Relaxed structures from a DFT study of the reaction SiHCl3(g) → SiHCl2* + Cl* (dissociative adsorption; SiHCl2 goes to the C atom and Cl to the Si atom) at the two atoms of one dimer (bare Si and bare C) on otherwise H-covered Si(001)-2×1

They can include metastable forms and reference structures, such as a clean host or a free molecule. Learned potentials proposed many of the starting structures, and made any amorphous part.

A slab (CCl3H47Si112), relaxed in r2SCAN+rVV10 with the first 64 atoms held:
163
Lattice="15.3748 0 0 0 15.3748 0 0 0 27.5" pbc="T T F"
H 1.922 0.789 6
H 5.766 0.789 6
H 9.609 0.789 6
H 13.453 0.789 6
H 1.922 3.055 6
H 5.766 3.055 6
H 9.609 3.055 6
H 13.453 3.055 6
H 1.922 4.633 6
H 5.766 4.633 6
H 9.609 4.633 6
H 13.453 4.633 6
H 1.922 6.899 6
H 5.766 6.899 6
H 9.609 6.899 6
H 13.453 6.899 6
H 1.922 8.476 6
H 5.766 8.476 6
H 9.609 8.476 6
H 13.453 8.476 6
H 1.922 10.742 6
H 5.766 10.742 6
H 9.609 10.742 6
H 13.453 10.742 6
H 1.922 12.32 6
H 5.766 12.32 6
H 9.609 12.32 6
H 13.453 12.32 6
H 1.922 14.586 6
H 5.766 14.586 6
H 9.609 14.586 6
H 13.453 14.586 6
Si 1.922 1.922 6.968
Si 5.766 1.922 6.968
Si 9.609 1.922 6.968
Si 13.453 1.922 6.968
Si 1.922 5.766 6.968
Si 5.766 5.766 6.968
Si 9.609 5.766 6.968
Si 13.453 5.766 6.968
Si 1.922 9.609 6.968
Si 5.766 9.609 6.968
Si 9.609 9.609 6.968
Si 13.453 9.609 6.968
Si 1.922 13.453 6.968
Si 5.766 13.453 6.968
Si 9.609 13.453 6.968
Si 13.453 13.453 6.968
Si 0 1.922 8.327
Si 3.844 1.922 8.327
Si 7.687 1.922 8.327
Si 11.531 1.922 8.327
Si 0 5.766 8.327
Si 3.844 5.766 8.327
Si 7.687 5.766 8.327
Si 11.531 5.766 8.327
Si 0 9.609 8.327
Si 3.844 9.609 8.327
Si 7.687 9.609 8.327
Si 11.531 9.609 8.327
Si 0 13.453 8.327
Si 3.844 13.453 8.327
Si 7.687 13.453 8.327
Si 11.531 13.453 8.327
Si 3.882 0 9.689
Si 7.665 0 9.695
Si 11.565 0 9.687
Si 15.341 0 9.687
Si 3.876 3.846 9.691
Si 7.64 3.839 9.675
Si 11.571 3.839 9.675
Si 15.329 3.85 9.696
Si 3.877 7.687 9.687
Si 7.653 7.687 9.674
Si 11.566 7.687 9.677
Si 15.35 7.687 9.678
Si 3.875 11.529 9.69
Si 7.641 11.536 9.674
Si 11.575 11.536 9.673
Si 15.329 11.525 9.696
Si 9.605 3.793 10.914
Si 9.604 7.686 10.937
Si 9.609 11.586 10.908
Si 1.924 0 10.959
Si 9.621 -0.001 10.98
Si 1.917 3.847 10.962
Si 1.924 7.687 10.962
Si 1.917 11.529 10.961
Si 5.774 0 11.137
Si 13.45 -0.001 11.132
Si 5.768 3.848 11.142
Si 5.772 7.686 11.125
Si 13.464 7.687 11.109
Si 5.768 11.528 11.139
Si 13.433 3.865 11.152
Si 13.434 11.509 11.152
Si 9.625 5.716 12.196
Si 9.634 9.662 12.183
Si 1.924 1.923 12.275
Si 9.624 1.923 12.287
Si 1.918 5.767 12.282
Si 1.918 9.608 12.279
Si 1.924 13.452 12.275
Si 9.623 13.45 12.289
Si 5.776 1.925 12.545
Si 13.45 1.928 12.53
Si 5.773 5.782 12.548
Si 5.773 9.593 12.54
Si 5.776 13.45 12.543
Si 13.449 13.445 12.532
Si 13.41 5.809 12.555
Si 13.411 9.566 12.555
Si 7.849 9.662 13.725
Si 0.109 1.923 13.765
Si 3.735 1.923 13.773
Si 7.815 1.925 13.784
Si 11.433 1.977 13.788
Si 7.841 5.714 13.753
Si 0.09 5.77 13.764
Si 3.733 5.767 13.786
Si 11.339 5.998 13.767
Si 11.339 9.376 13.765
Si 0.092 9.604 13.763
Si 3.733 9.608 13.78
Si 7.813 13.446 13.786
Si 11.431 13.394 13.791
Si 0.109 13.451 13.767
Si 3.735 13.452 13.772
C 10.702 7.688 14.319
Si 8.914 7.691 14.392
Si 0.715 0 14.986
Si 3.123 0 14.99
Si 8.427 -0.001 14.994
Si 10.835 -0.001 14.986
Si 0.706 3.848 14.984
Si 3.116 3.842 14.996
Si 8.46 3.834 15.013
Si 10.857 3.971 14.989
Si 0.695 7.687 14.985
Si 3.092 7.689 14.987
Si 10.85 11.4 14.99
Si 0.709 11.525 14.985
Si 3.119 11.532 14.994
Si 8.451 11.531 15.007
H 6.129 8.159 15.83
H 0.179 0 16.38
H 3.657 0 16.385
H 7.894 -0.001 16.389
H 11.358 0 16.385
H 0.172 3.844 16.378
H 3.641 3.834 16.393
H 7.903 3.868 16.397
H 11.374 3.924 16.39
H 0.169 7.688 16.382
H 3.581 7.695 16.396
H 11.364 11.444 16.393
H 0.176 11.528 16.38
H 3.649 11.535 16.389
H 7.878 11.475 16.385
Si 6.366 7.896 17.256
Cl 8.369 8.07 17.616
Cl 5.787 6.008 17.713
Cl 5.378 9.257 18.385

A slab (CCl3H47Si112), relaxed in r2SCAN+rVV10 with the first 64 atoms held:
163
Lattice="15.3748 0 0 0 15.3748 0 0 0 27.5" pbc="T T F"
H 1.922 0.789 6
H 5.766 0.789 6
H 9.609 0.789 6
H 13.453 0.789 6
H 1.922 3.055 6
H 5.766 3.055 6
H 9.609 3.055 6
H 13.453 3.055 6
H 1.922 4.633 6
H 5.766 4.633 6
H 9.609 4.633 6
H 13.453 4.633 6
H 1.922 6.899 6
H 5.766 6.899 6
H 9.609 6.899 6
H 13.453 6.899 6
H 1.922 8.476 6
H 5.766 8.476 6
H 9.609 8.476 6
H 13.453 8.476 6
H 1.922 10.742 6
H 5.766 10.742 6
H 9.609 10.742 6
H 13.453 10.742 6
H 1.922 12.32 6
H 5.766 12.32 6
H 9.609 12.32 6
H 13.453 12.32 6
H 1.922 14.586 6
H 5.766 14.586 6
H 9.609 14.586 6
H 13.453 14.586 6
Si 1.922 1.922 6.968
Si 5.766 1.922 6.968
Si 9.609 1.922 6.968
Si 13.453 1.922 6.968
Si 1.922 5.766 6.968
Si 5.766 5.766 6.968
Si 9.609 5.766 6.968
Si 13.453 5.766 6.968
Si 1.922 9.609 6.968
Si 5.766 9.609 6.968
Si 9.609 9.609 6.968
Si 13.453 9.609 6.968
Si 1.922 13.453 6.968
Si 5.766 13.453 6.968
Si 9.609 13.453 6.968
Si 13.453 13.453 6.968
Si 0 1.922 8.327
Si 3.844 1.922 8.327
Si 7.687 1.922 8.327
Si 11.531 1.922 8.327
Si 0 5.766 8.327
Si 3.844 5.766 8.327
Si 7.687 5.766 8.327
Si 11.531 5.766 8.327
Si 0 9.609 8.327
Si 3.844 9.609 8.327
Si 7.687 9.609 8.327
Si 11.531 9.609 8.327
Si 0 13.453 8.327
Si 3.844 13.453 8.327
Si 7.687 13.453 8.327
Si 11.531 13.453 8.327
Si 3.882 0 9.689
Si 7.664 0 9.694
Si 11.566 0 9.687
Si 15.342 0 9.686
Si 3.874 3.846 9.69
Si 7.641 3.838 9.673
Si 11.576 3.84 9.675
Si 15.329 3.851 9.697
Si 3.876 7.687 9.687
Si 7.653 7.688 9.673
Si 11.565 7.687 9.679
Si 15.348 7.687 9.678
Si 3.874 11.529 9.689
Si 7.643 11.536 9.673
Si 11.576 11.535 9.675
Si 15.329 11.524 9.697
Si 9.608 3.791 10.909
Si 9.602 7.688 10.938
Si 9.609 11.583 10.91
Si 1.924 0.001 10.96
Si 9.621 -0.001 10.977
Si 1.916 3.848 10.963
Si 1.922 7.688 10.962
Si 1.917 11.529 10.962
Si 5.774 0 11.137
Si 13.452 -0.001 11.131
Si 5.768 3.844 11.136
Si 5.773 7.687 11.124
Si 13.464 7.688 11.113
Si 5.769 11.531 11.135
Si 13.435 3.869 11.158
Si 13.435 11.505 11.158
Si 9.623 5.713 12.189
Si 9.626 9.661 12.192
Si 1.924 1.923 12.276
Si 9.623 1.922 12.284
Si 1.914 5.769 12.282
Si 1.916 9.608 12.28
Si 1.925 13.452 12.276
Si 9.624 13.45 12.286
Si 5.775 1.925 12.543
Si 13.454 1.929 12.53
Si 5.771 5.776 12.537
Si 5.773 9.599 12.536
Si 5.776 13.45 12.543
Si 13.452 13.445 12.531
Si 13.414 5.815 12.566
Si 13.413 9.56 12.567
Si 7.836 5.706 13.739
Si 7.837 9.671 13.739
Si 0.11 1.925 13.769
Si 3.735 1.924 13.773
Si 7.815 1.923 13.782
Si 11.434 1.974 13.781
Si 0.097 5.779 13.78
Si 3.734 5.766 13.773
Si 11.332 5.997 13.766
Si 11.333 9.375 13.774
Si 0.099 9.599 13.776
Si 3.736 9.61 13.771
Si 7.816 13.447 13.784
Si 11.433 13.393 13.785
Si 0.111 13.451 13.768
Si 3.736 13.452 13.772
C 10.671 7.685 14.306
Si 8.881 7.689 14.384
Si 0.716 0 14.987
Si 3.125 0 14.99
Si 8.429 -0.001 14.993
Si 3.12 3.846 14.992
Si 8.457 3.833 15.009
Si 0.709 3.85 14.99
Si 10.854 3.963 14.985
Si 0.736 7.69 15.001
Si 3.139 7.689 14.993
Si 10.855 11.405 14.995
Si 0.712 11.527 14.987
Si 3.122 11.53 14.99
Si 8.457 11.539 15.015
Si 10.837 15.372 14.983
H 0.181 0 16.381
H 3.659 0 16.384
H 7.897 0 16.388
H 11.361 0 16.382
H 0.179 3.842 16.386
H 3.655 3.848 16.386
H 7.896 3.876 16.392
H 11.379 3.901 16.384
H 0.229 7.695 16.404
H 3.682 7.689 16.384
H 0.181 11.533 16.383
H 3.656 11.529 16.385
H 7.888 11.497 16.394
H 11.385 11.471 16.389
H 10.025 6.164 17.031
Cl 12.735 7.179 17.157
Si 10.829 7.069 17.859
Cl 9.979 8.919 17.877
Cl 10.876 6.35 19.758
